Relaxed point defects in TiGe2 (Fddd)

Each is one defect in a periodic cell, named by the atoms that it adds and removes. Nearby atoms may have rearranged, and its site needn't be the most stable one. Unless it was free, the lattice is the bulk crystal's, which may come from another functional.

One interstitial He atom (Ge12HeTi6), relaxed in r2SCAN with the lattice free:
19
Lattice="4.4629 -0.0084 4.3751 -0.0215 -0.086 8.7718 -0.0089 -7.3987 -21.8554" pbc="T T T"
Ge 1.324 -6.255 -15.258
He 3.636 -6.101 -11.157
Ti 1.954 -6.347 -10.914
Ti 0.165 -5.027 -8.811
Ge 3.017 -5.036 -8.839
Ge 3.761 -6.254 -6.594
Ti 2.237 -3.801 -6.587
Ti 0.075 -2.54 -4.376
Ge 2.988 -2.502 -4.42
Ge 1.495 -4.996 -4.308
Ge 0.698 -3.776 -2.16
Ge 3.811 -3.698 -2.234
Ge 1.596 -2.583 -0.005
Ge 0.722 -1.377 2.155
Ge 3.754 -1.283 2.201
Ge 1.362 -0.135 4.37
Ti 2.202 -1.401 6.565
Ge 2.997 -0.163 8.745
Ti 0.127 -0.127 8.757
